Relaxed structures from a DFT study of Cl on C's site next to a vacancy of C in SiC (P63mc)

They can include metastable forms and reference structures, such as a clean host or a free molecule. Learned potentials proposed many of the starting structures, and made any amorphous part.

A periodic cell (C198ClSi200, charge +3), relaxed in DD-r2SCAN (15.1% exact exchange):
399
Lattice="15.3472 0 0 -7.6736 13.291 0 0 0 20.0951" pbc="T T T"
Si 6.142 0.001 -0.001
Si 9.211 0.002 0.003
Si 12.282 0.005 0
Si 7.679 2.659 0.002
Si 10.75 2.66 0
Si 0.002 10.636 -0.001
Si 3.072 10.638 0.002
C 1.556 2.663 1.848
C 0.014 5.333 1.848
C 12.266 5.33 1.848
C 7.679 13.275 1.848
C 6.144 0.002 1.885
C 9.216 0.005 1.89
C 12.288 0.013 1.892
C -1.518 2.668 1.855
C 4.617 2.661 1.876
C 7.685 2.66 1.888
C 10.759 2.661 1.892
C 3.076 5.321 1.873
C 6.142 5.318 1.883
C 9.21 5.319 1.883
C -4.605 7.978 1.881
C -1.535 7.981 1.875
C 1.543 7.985 1.876
C 4.607 7.977 1.883
C 7.674 7.976 1.883
C -6.137 10.631 1.881
C -3.068 10.634 1.883
C 0.004 10.637 1.885
C 3.076 10.642 1.888
C 6.142 10.633 1.883
C -4.6 13.288 1.875
Si 0.029 1.756 2.427
Si -1.535 4.464 2.427
Si 3.086 1.77 2.482
Si 6.149 1.774 2.507
Si 9.221 1.776 2.514
Si 12.306 1.789 2.506
Si 1.54 4.434 2.474
Si 4.608 4.432 2.501
Si 7.676 4.432 2.508
Si 10.746 4.437 2.498
Si -3.07 7.094 2.496
Si 0.006 7.105 2.482
Si 3.072 7.092 2.501
Si 6.14 7.09 2.507
Si 9.209 7.091 2.506
Si -4.603 9.748 2.506
Si 4.607 9.749 2.508
Si 7.675 9.746 2.506
Si -1.532 9.752 2.505
Si 1.541 9.755 2.507
Si -6.135 12.402 2.496
Si -3.064 12.405 2.505
Si 0.006 12.409 2.51
Si 3.079 12.415 2.514
Si 6.146 12.405 2.498
C 0.064 1.733 4.281
C -1.537 4.506 4.281
C 3.1 1.763 4.376
C 6.153 1.774 4.403
C 9.238 1.78 4.412
C 12.353 1.816 4.444
C 1.529 4.427 4.373
C 4.602 4.43 4.398
C 7.675 4.431 4.403
C 10.747 4.436 4.398
C -3.071 7.092 4.399
C 0.007 7.12 4.376
C 3.067 7.087 4.398
C 6.137 7.088 4.401
C 9.207 7.089 4.401
C -4.605 9.747 4.402
C 4.605 9.748 4.403
C 7.673 9.746 4.401
C -1.533 9.752 4.4
C 1.543 9.759 4.403
C -6.137 12.402 4.399
C -3.064 12.404 4.4
C 0.009 12.411 4.405
C 3.091 12.427 4.412
C 6.146 12.406 4.399
Si -1.378 2.749 4.846
Si 1.564 2.632 4.936
Si -0.008 5.355 4.936
Si 0.002 0.003 4.983
Si 6.144 0.001 5.016
Si 9.218 0.006 5.022
Si 12.307 0.023 5.018
Si 4.615 2.657 5.008
Si 7.687 2.66 5.016
Si 10.777 2.673 5.018
Si -3.066 5.317 4.983
Si 3.063 5.313 5.003
Si 6.136 5.317 5.014
Si 9.206 5.319 5.014
Si -1.537 7.983 5.006
Si 1.539 7.985 5.008
Si 4.603 7.973 5.014
Si 7.67 7.973 5.016
Si 10.739 7.975 5.012
Si -3.069 10.633 5.014
Si 0.003 10.637 5.016
Si 3.077 10.644 5.016
Si 6.139 10.63 5.014
Si 9.207 10.63 5.012
Si -4.598 13.286 5.006
Si -0.299 3.372 6.811
C 12.277 0.026 6.919
C 15.318 0.036 6.904
C 1.456 2.624 6.851
C 10.765 2.645 6.919
C 4.571 2.652 6.902
C 7.67 2.653 6.906
C -0.07 5.266 6.851
C 3.04 5.3 6.904
C 6.125 5.311 6.905
C 9.202 5.309 6.907
C 12.294 5.274 6.904
C 1.512 7.949 6.902
C -1.544 7.968 6.902
C 4.592 7.965 6.905
C 7.665 7.97 6.905
C 10.741 7.964 6.904
C -3.076 10.63 6.904
C -0.006 10.629 6.906
C 3.062 10.633 6.906
C 6.129 10.632 6.907
C 9.198 10.637 6.904
C -4.615 13.287 6.902
C -1.541 13.289 6.906
C 1.53 13.289 6.912
Si 1.528 0.878 7.509
Si 4.597 0.879 7.526
Si 7.665 0.881 7.535
Si 10.723 0.875 7.548
Si 3.012 3.532 7.505
Si 6.122 3.543 7.528
Si 9.194 3.548 7.54
Si -1.546 6.201 7.509
Si 1.495 6.159 7.505
Si 4.588 6.193 7.529
Si 7.66 6.199 7.532
Si 10.726 6.192 7.535
Si 3.059 8.847 7.528
Si -3.078 8.86 7.527
Si -0.01 8.858 7.526
Si 6.129 8.851 7.532
Si 9.196 8.854 7.533
Si -4.609 11.513 7.527
Si -1.541 11.516 7.532
Si 1.525 11.514 7.535
Si 4.6 11.506 7.54
Si 7.656 11.51 7.535
Si 13.787 0.841 7.62
Si 12.226 3.545 7.62
C 1.534 0.86 9.423
C 4.6 0.878 9.423
C 7.665 0.882 9.428
C 10.73 0.879 9.44
Cl -0.017 3.535 9.4
C 3.07 3.537 9.418
C 6.136 3.544 9.42
C 9.19 3.544 9.429
C -1.558 6.216 9.423
C 1.528 6.207 9.418
C 4.589 6.194 9.422
C 7.665 6.199 9.424
C 10.738 6.196 9.426
C -3.086 8.863 9.421
C -0.009 8.861 9.423
C 3.067 8.859 9.42
C 6.131 8.855 9.424
C 9.198 8.855 9.423
C -4.61 11.504 9.421
C -1.542 11.515 9.425
C 1.527 11.514 9.428
C 4.594 11.504 9.429
C 7.665 11.518 9.426
C 13.791 0.851 9.48
C 12.237 3.544 9.48
Si 4.639 2.644 10.049
Si 6.133 5.315 10.049
Si 1.54 8.013 10.049
Si 4.6 7.97 10.049
Si 7.665 7.97 10.05
Si -3.073 10.631 10.05
Si 7.659 2.65 10.053
Si 10.67 2.638 10.083
Si 3.072 5.318 10.06
Si 9.193 5.317 10.056
Si 12.253 5.339 10.087
Si -1.559 8.02 10.054
Si 10.73 7.976 10.05
Si -0.009 10.637 10.051
Si 3.055 10.625 10.053
Si 6.131 10.62 10.056
Si 9.203 10.621 10.05
Si -4.578 13.247 10.054
Si 4.55 13.239 10.083
Si -1.536 13.282 10.051
Si 1.513 13.279 10.059
Si 7.68 13.259 10.087
Si 1.811 2.484 10.178
Si 13.524 2.492 10.211
Si -0.013 5.644 10.178
C 4.601 2.653 11.931
C 7.666 2.655 11.933
C 3.064 5.314 11.93
C 6.132 5.314 11.929
C 9.201 5.314 11.933
C 12.267 5.319 11.947
C -1.543 7.977 11.934
C 1.529 7.975 11.931
C 4.598 7.971 11.929
C 7.667 7.971 11.93
C 10.736 7.972 11.93
C -3.076 10.629 11.93
C -0.007 10.631 11.933
C 3.063 10.628 11.933
C 6.133 10.628 11.933
C 9.202 10.628 11.93
C -4.606 13.283 11.934
C -1.54 13.287 11.933
C 1.525 13.286 11.939
C 7.67 13.281 11.947
C 1.537 2.646 11.962
C 13.795 2.648 11.983
C 10.727 2.651 11.952
C -0.01 5.325 11.962
C 4.59 13.281 11.952
Si -0.002 1.742 12.593
Si 3.1 1.747 12.603
Si 12.232 1.746 12.619
Si 6.14 1.765 12.57
Si 9.187 1.762 12.58
Si -1.562 4.444 12.593
Si 1.55 4.439 12.58
Si 4.608 4.428 12.568
Si 7.665 4.428 12.567
Si 10.723 4.43 12.58
Si -3.082 7.1 12.577
Si -0.006 7.128 12.603
Si 3.069 7.093 12.568
Si 6.134 7.086 12.565
Si 9.199 7.088 12.567
Si -4.61 9.744 12.565
Si 4.597 9.741 12.567
Si 7.668 9.74 12.567
Si -1.542 9.755 12.571
Si 1.529 9.752 12.57
Si -6.136 12.389 12.577
Si -3.066 12.396 12.57
Si -0.008 12.401 12.571
Si 3.05 12.392 12.58
Si 6.129 12.388 12.58
C 1.531 4.428 14.45
C 4.601 4.428 14.449
C 3.065 7.088 14.449
C 6.135 7.087 14.449
C -4.607 9.745 14.449
C -0.003 1.77 14.458
C 3.071 1.767 14.466
C 6.136 1.77 14.453
C 9.201 1.769 14.459
C 12.268 1.767 14.476
C -1.539 4.43 14.458
C 7.669 4.428 14.451
C 10.738 4.428 14.457
C -3.073 7.09 14.455
C -0.004 7.093 14.466
C 9.204 7.087 14.451
C -1.538 9.747 14.453
C 1.531 9.746 14.453
C 4.599 9.745 14.451
C 7.67 9.745 14.451
C -6.14 12.402 14.455
C -3.071 12.402 14.453
C -0.004 12.403 14.454
C 3.062 12.401 14.459
C 6.134 12.402 14.457
Si 1.535 2.656 15.083
Si 4.61 2.658 15.083
Si 7.669 2.658 15.082
Si 10.729 2.658 15.09
Si 13.808 2.656 15.087
Si -0.002 5.318 15.083
Si 3.072 5.318 15.076
Si 6.137 5.317 15.076
Si 9.2 5.317 15.079
Si 12.268 5.32 15.082
Si -1.543 7.981 15.084
Si 1.537 7.98 15.083
Si 4.603 7.974 15.076
Si 7.669 7.973 15.076
Si 10.736 7.976 15.077
Si -3.073 10.631 15.078
Si -0.003 10.633 15.08
Si 3.066 10.629 15.082
Si 6.135 10.626 15.079
Si 9.206 10.627 15.077
Si -4.603 13.281 15.084
Si -1.536 13.289 15.08
Si 1.528 13.287 15.085
Si 4.597 13.279 15.09
Si 7.672 13.282 15.082
C 6.139 0 16.958
C 9.207 0 16.962
C -1.535 2.658 16.956
C 1.537 2.658 16.953
C 4.607 2.658 16.956
C 7.673 2.658 16.96
C 10.74 2.658 16.962
C 0.001 5.319 16.953
C 3.07 5.317 16.95
C 6.138 5.316 16.955
C 9.205 5.315 16.956
C 12.275 5.318 16.955
C -4.606 7.976 16.953
C -1.536 7.978 16.957
C 1.536 7.978 16.956
C 4.603 7.975 16.955
C 7.672 7.974 16.955
C -6.139 10.631 16.953
C -3.07 10.633 16.956
C 0 10.634 16.958
C 3.069 10.633 16.96
C 6.136 10.631 16.956
C -4.603 13.289 16.957
C 4.602 13.289 16.962
C 7.673 13.289 16.955
Si 1.537 0.883 17.58
Si 4.606 0.885 17.586
Si 7.673 0.886 17.59
Si 10.741 0.885 17.592
Si 13.811 0.883 17.583
Si 0.002 3.546 17.579
Si 3.075 3.547 17.579
Si 6.142 3.546 17.588
Si 9.206 3.545 17.591
Si 12.274 3.545 17.583
Si -1.536 6.206 17.58
Si 1.539 6.207 17.579
Si 4.606 6.204 17.583
Si 7.672 6.203 17.586
Si 10.737 6.206 17.581
Si -3.073 8.862 17.586
Si 0 8.864 17.586
Si 3.072 8.863 17.588
Si 6.138 8.859 17.586
Si 9.206 8.86 17.585
Si -4.605 11.516 17.586
Si -1.535 11.519 17.588
Si 1.534 11.519 17.59
Si 4.604 11.517 17.591
Si 7.673 11.512 17.581
C 1.539 0.885 19.463
C 4.607 0.887 19.473
C 7.677 0.887 19.478
C 10.746 0.888 19.479
C 13.816 0.886 19.465
C 0.006 3.548 19.46
C 3.079 3.549 19.462
C 6.146 3.546 19.474
C 9.213 3.545 19.479
C 12.279 3.547 19.465
C -1.534 6.207 19.463
C 1.543 6.209 19.462
C 4.609 6.205 19.47
C 7.674 6.204 19.473
C 10.737 6.208 19.463
C -3.071 8.863 19.472
C 0.002 8.864 19.473
C 3.074 8.866 19.474
C 6.14 8.861 19.473
C 9.208 8.861 19.472
C -4.603 11.517 19.472
C -1.534 11.52 19.475
C 1.537 11.522 19.478
C 4.607 11.523 19.479
C 7.675 11.512 19.463
Si -1.531 2.661 20.07
Si 1.547 2.662 20.067
Si 4.612 2.66 20.087
Si 0.009 5.325 20.067
Si 3.076 5.32 20.083
Si 6.142 5.318 20.092
Si 9.208 5.319 20.091
Si 12.271 5.325 20.07
Si -4.606 7.977 20.09
Si -1.535 7.979 20.086
Si 1.54 7.981 20.087
Si 4.607 7.977 20.092
Si 7.674 7.975 20.092
Si -6.138 10.631 20.09
Si -3.069 10.634 20.092
Si 6.141 10.632 20.091
Si -4.601 13.289 20.086
Si 7.677 13.281 20.07

A periodic cell (C198ClSi200, charge +2, net moment 1 μB), relaxed in DD-r2SCAN (15.1% exact exchange):
399
Lattice="15.3472 0 0 -7.6736 13.291 0 0 0 20.0951" pbc="T T T"
Si 4.571 2.639 0.015
Si 7.646 2.647 0.009
Si 6.126 5.309 0.002
Si 9.193 5.312 0
Si -1.536 7.963 -0.002
Si 1.53 7.971 -0.001
Si -3.053 10.606 0.001
Si -0.004 10.623 0.003
Si -1.576 13.266 0.023
Cl 15.317 0.013 1.824
C 9.169 0 1.883
C 12.226 0.009 1.874
C 4.557 2.616 1.9
C 7.64 2.645 1.894
C 1.513 2.698 1.874
C 10.722 2.657 1.885
C 13.772 2.686 1.873
C -0.004 5.315 1.882
C 3.075 5.321 1.882
C 6.132 5.314 1.886
C 9.192 5.314 1.884
C 12.257 5.32 1.877
C -1.516 7.938 1.883
C 1.543 7.969 1.885
C 4.611 7.969 1.877
C 7.693 8.015 1.882
C 10.748 7.956 1.877
C -2.994 10.536 1.879
C 0.015 10.62 1.889
C 3.075 10.631 1.883
C 6.143 10.63 1.867
C -6.034 10.705 1.851
C -1.594 13.261 1.909
Si -5.3 12.5 2.41
Si 6.107 1.744 2.537
Si 9.181 1.771 2.52
Si 12.242 1.786 2.531
Si 4.596 4.423 2.526
Si 7.662 4.423 2.519
Si 10.725 4.434 2.516
Si -1.564 4.48 2.517
Si 1.545 4.482 2.521
Si -3.066 7.086 2.514
Si 0.011 7.083 2.517
Si 3.077 7.091 2.517
Si 6.153 7.102 2.515
Si 9.212 7.091 2.511
Si -4.557 9.719 2.499
Si -1.49 9.694 2.519
Si 1.542 9.738 2.518
Si 4.594 9.716 2.514
Si 7.741 9.814 2.514
Si -0.027 12.388 2.529
Si 3.005 12.399 2.518
Si 2.998 1.783 2.589
Si -0.029 2.102 2.615
Si -3.035 12.249 2.634
Si 5.853 12.261 2.61
C -6.03 12.462 4.313
C 0.002 1.81 4.41
C 6.142 1.766 4.422
C 9.209 1.773 4.407
C 12.278 1.779 4.41
C -1.535 4.439 4.403
C 1.544 4.439 4.406
C 4.615 4.439 4.41
C 7.677 4.433 4.406
C 10.744 4.434 4.403
C -3.06 7.089 4.402
C 0.013 7.085 4.405
C 3.083 7.093 4.404
C 6.155 7.104 4.401
C 9.219 7.096 4.399
C -4.571 9.749 4.391
C -1.509 9.731 4.41
C 1.551 9.745 4.405
C 4.622 9.752 4.4
C 7.707 9.782 4.393
C 0.02 12.4 4.414
C 3.078 12.408 4.403
C 6.145 12.413 4.402
C 3.083 1.796 4.456
C -2.995 12.382 4.502
Si 0.068 0.005 4.966
Si 9.215 0.003 5.036
Si 12.27 0.016 5.048
Si 4.627 2.675 5.05
Si 7.676 2.663 5.035
Si 10.734 2.668 5.034
Si -3.074 5.325 5.032
Si 0.005 5.324 5.035
Si 3.084 5.326 5.035
Si 6.152 5.329 5.029
Si 9.21 5.324 5.027
Si -4.592 7.98 5.024
Si -1.522 7.968 5.034
Si 1.546 7.975 5.031
Si 4.618 7.976 5.029
Si 7.694 7.992 5.018
Si 0.015 10.627 5.036
Si 3.079 10.632 5.031
Si 6.162 10.621 5.038
Si -6.087 10.671 4.982
Si 3.13 0.01 5.069
Si 1.56 2.685 5.066
Si 13.792 2.681 5.052
Si -3.033 10.612 5.062
Si -1.493 13.288 5.072
C 0.025 0.005 6.861
C 3.096 0.009 6.935
C 6.164 0.008 6.942
C 9.22 0.003 6.915
C 12.288 0.004 6.912
C -1.53 2.664 6.915
C 1.541 2.667 6.926
C 4.618 2.667 6.925
C 7.682 2.663 6.916
C 10.747 2.662 6.911
C -3.065 5.319 6.911
C 0.006 5.318 6.912
C 3.077 5.321 6.913
C 6.148 5.325 6.909
C 9.214 5.323 6.908
C -4.594 7.979 6.906
C -1.525 7.971 6.914
C 1.544 7.976 6.91
C 4.614 7.98 6.908
C 7.685 7.988 6.9
C -3.052 10.622 6.933
C 0.012 10.633 6.915
C 3.08 10.636 6.909
C 6.152 10.64 6.905
C -6.116 10.654 6.88
Si 1.552 0.888 7.539
Si 10.749 0.892 7.546
Si 13.83 0.886 7.526
Si 0.005 3.552 7.55
Si 6.152 3.554 7.548
Si 9.212 3.552 7.543
Si 12.277 3.55 7.545
Si -1.53 6.204 7.544
Si 1.542 6.206 7.543
Si 4.614 6.208 7.542
Si 7.682 6.213 7.536
Si 10.746 6.208 7.539
Si 0.008 8.861 7.544
Si 3.077 8.862 7.54
Si 6.15 8.864 7.537
Si 9.221 8.875 7.524
Si -4.585 11.521 7.545
Si 1.544 11.521 7.544
Si 4.613 11.52 7.54
Si 7.695 11.526 7.52
Si 4.628 0.895 7.56
Si 7.69 0.894 7.557
Si 3.083 3.552 7.551
Si -3.059 8.855 7.55
Si -1.519 11.52 7.554
C 1.539 0.888 9.425
C 4.614 0.891 9.441
C 7.684 0.892 9.44
C 10.749 0.889 9.43
C 13.823 0.886 9.415
C 0.003 3.547 9.431
C 3.075 3.547 9.434
C 6.146 3.55 9.434
C 9.212 3.548 9.43
C 12.28 3.546 9.429
C -1.531 6.202 9.429
C 1.539 6.204 9.429
C 4.609 6.206 9.428
C 7.678 6.208 9.424
C 10.746 6.205 9.426
C -3.064 8.858 9.434
C 0.005 8.861 9.43
C 3.074 8.863 9.427
C 6.144 8.864 9.423
C 9.214 8.868 9.416
C -4.596 11.52 9.43
C -1.527 11.52 9.437
C 1.541 11.521 9.43
C 4.61 11.521 9.423
C 7.682 11.525 9.411
Si 0.006 0.001 10.042
Si 3.076 0.002 10.049
Si 12.284 0.001 10.043
Si -1.532 2.659 10.045
Si 1.539 2.66 10.049
Si -3.068 5.319 10.048
Si 0.003 5.32 10.05
Si 9.211 5.32 10.049
Si -4.602 7.977 10.046
Si 1.539 7.976 10.05
Si 4.609 7.977 10.047
Si 7.68 7.979 10.043
Si -6.133 10.636 10.042
Si 3.074 10.634 10.047
Si 6.146 10.636 10.04
Si 6.148 0.002 10.057
Si 9.214 0.002 10.054
Si 4.612 2.663 10.056
Si 7.679 2.663 10.056
Si 10.744 2.661 10.051
Si 3.074 5.32 10.051
Si 6.144 5.321 10.051
Si -1.53 7.974 10.051
Si -3.062 10.632 10.051
Si 0.006 10.633 10.053
C -0.001 0 11.926
C 3.069 0 11.932
C 6.14 0.001 11.938
C 9.208 0 11.936
C 12.278 0 11.927
C 1.535 2.658 11.931
C 4.606 2.66 11.937
C 7.673 2.66 11.938
C 10.74 2.659 11.933
C 13.811 2.657 11.928
C 0 5.318 11.93
C 3.071 5.318 11.933
C 6.139 5.317 11.934
C 9.207 5.317 11.932
C 12.276 5.317 11.93
C -1.534 7.974 11.933
C 1.536 7.975 11.932
C 4.605 7.975 11.93
C 7.674 7.975 11.927
C 10.741 7.974 11.929
C -6.139 10.633 11.927
C -3.068 10.632 11.932
C 0.002 10.633 11.935
C 3.07 10.633 11.93
C 6.14 10.634 11.925
Si 6.137 12.405 12.55
Si -0.002 1.772 12.551
Si 3.07 1.773 12.556
Si 6.138 1.772 12.565
Si 9.205 1.772 12.562
Si 12.274 1.773 12.553
Si -1.537 4.433 12.552
Si 1.535 4.433 12.554
Si 4.605 4.431 12.563
Si 7.672 4.431 12.563
Si 10.74 4.431 12.558
Si -3.07 7.089 12.556
Si 0 7.089 12.558
Si 3.07 7.089 12.558
Si 6.139 7.089 12.557
Si 9.207 7.088 12.557
Si -4.603 9.745 12.552
Si -1.533 9.745 12.558
Si 1.535 9.746 12.559
Si 4.603 9.746 12.552
Si 7.673 9.745 12.55
Si -6.14 12.405 12.551
Si -3.068 12.404 12.557
Si -0.001 12.404 12.564
Si 3.066 12.404 12.555
C -0.007 1.771 14.446
C 3.064 1.771 14.447
C 12.269 1.772 14.444
C -1.54 4.433 14.443
C 1.53 4.433 14.443
C 10.737 4.429 14.449
C -3.073 7.087 14.447
C -0.003 7.088 14.448
C 3.066 7.087 14.45
C 6.134 7.085 14.449
C 9.203 7.086 14.448
C -4.606 9.743 14.442
C -1.536 9.743 14.447
C 1.53 9.744 14.45
C 4.597 9.743 14.443
C 7.667 9.743 14.441
C -6.147 12.403 14.446
C -3.074 12.401 14.447
C 3.058 12.402 14.446
C 6.13 12.403 14.445
C 6.132 1.769 14.457
C 9.2 1.77 14.454
C 4.599 4.426 14.456
C 7.668 4.427 14.454
C -0.009 12.403 14.456
Si 1.53 2.665 15.049
Si 13.802 2.664 15.049
Si 6.129 10.625 15.05
Si 9.206 10.624 15.048
Si 4.588 13.289 15.05
Si 7.663 13.288 15.049
Si 4.598 2.653 15.073
Si 7.665 2.656 15.074
Si 10.732 2.658 15.066
Si -0.005 5.318 15.061
Si 3.065 5.316 15.067
Si 6.134 5.313 15.072
Si 9.201 5.314 15.069
Si 12.271 5.317 15.063
Si -1.538 7.972 15.065
Si 1.531 7.973 15.067
Si 4.599 7.971 15.065
Si 7.668 7.969 15.064
Si 10.739 7.97 15.063
Si -3.07 10.626 15.06
Si -0.005 10.629 15.069
Si 3.062 10.629 15.063
Si -4.606 13.287 15.051
Si -1.545 13.289 15.074
Si 1.523 13.289 15.07
C 1.525 2.669 16.935
C 13.796 2.669 16.937
C -0.008 5.316 16.949
C 10.737 7.968 16.949
C -3.071 10.623 16.944
C 6.122 10.623 16.938
C 9.206 10.619 16.933
C -4.614 13.281 16.939
C 4.576 13.286 16.937
C 4.589 2.646 16.967
C 7.658 2.652 16.963
C 10.728 2.656 16.954
C 3.061 5.314 16.955
C 6.129 5.309 16.96
C 9.197 5.312 16.956
C 12.268 5.316 16.951
C -1.539 7.97 16.952
C 1.528 7.971 16.954
C 4.596 7.97 16.953
C 7.665 7.969 16.951
C -0.008 10.627 16.956
C 3.059 10.629 16.951
C -1.555 13.285 16.967
C 1.515 13.287 16.959
C 7.654 13.288 16.966
Si 1.546 0.905 17.512
Si 13.757 0.906 17.518
Si 7.666 11.475 17.522
Si 4.581 0.873 17.595
Si 7.651 0.88 17.591
Si 10.715 0.886 17.575
Si -0.013 3.55 17.563
Si 3.062 3.547 17.577
Si 6.124 3.537 17.591
Si 9.19 3.541 17.584
Si 12.256 3.549 17.572
Si -1.544 6.2 17.576
Si 1.527 6.202 17.578
Si 4.597 6.198 17.58
Si 7.663 6.197 17.583
Si 10.731 6.198 17.577
Si 6.13 8.849 17.573
Si 9.204 8.847 17.572
Si -3.074 8.851 17.576
Si -0.007 8.856 17.581
Si 3.061 8.856 17.578
Si -4.603 11.502 17.553
Si -1.542 11.511 17.583
Si 1.523 11.514 17.581
Si 4.589 11.513 17.564
C 1.508 0.909 19.414
C 13.754 0.903 19.429
C -4.599 11.482 19.437
C 7.671 11.491 19.434
C 4.541 0.856 19.52
C 7.633 0.874 19.487
C 10.714 0.883 19.472
C -0.019 3.547 19.462
C 3.05 3.54 19.475
C 6.109 3.529 19.487
C 9.184 3.536 19.479
C 12.257 3.542 19.469
C -1.545 6.194 19.469
C 1.527 6.199 19.473
C 4.596 6.199 19.472
C 7.659 6.199 19.477
C 10.729 6.194 19.468
C -3.072 8.844 19.468
C -0.004 8.853 19.475
C 3.065 8.857 19.472
C 6.134 8.861 19.469
C 9.203 8.853 19.463
C -1.539 11.507 19.476
C 1.526 11.514 19.474
C 4.593 11.517 19.462
Si 15.308 0 19.63
Si 1.512 2.68 20.07
Si 10.718 2.657 20.093
Si 13.792 2.68 20.069
Si -0.01 5.324 20.088
Si 3.062 5.318 20.09
Si 12.262 5.319 20.086
Si 4.598 7.97 20.087
Si 7.673 7.975 20.092
Si 10.74 7.964 20.088
Si -6.11 10.617 20.08
Si 3.056 10.625 20.089
Si 6.118 10.626 20.068
Si -4.699 13.229 20.074
Si 1.501 13.284 20.093
Si 4.56 13.28 20.07
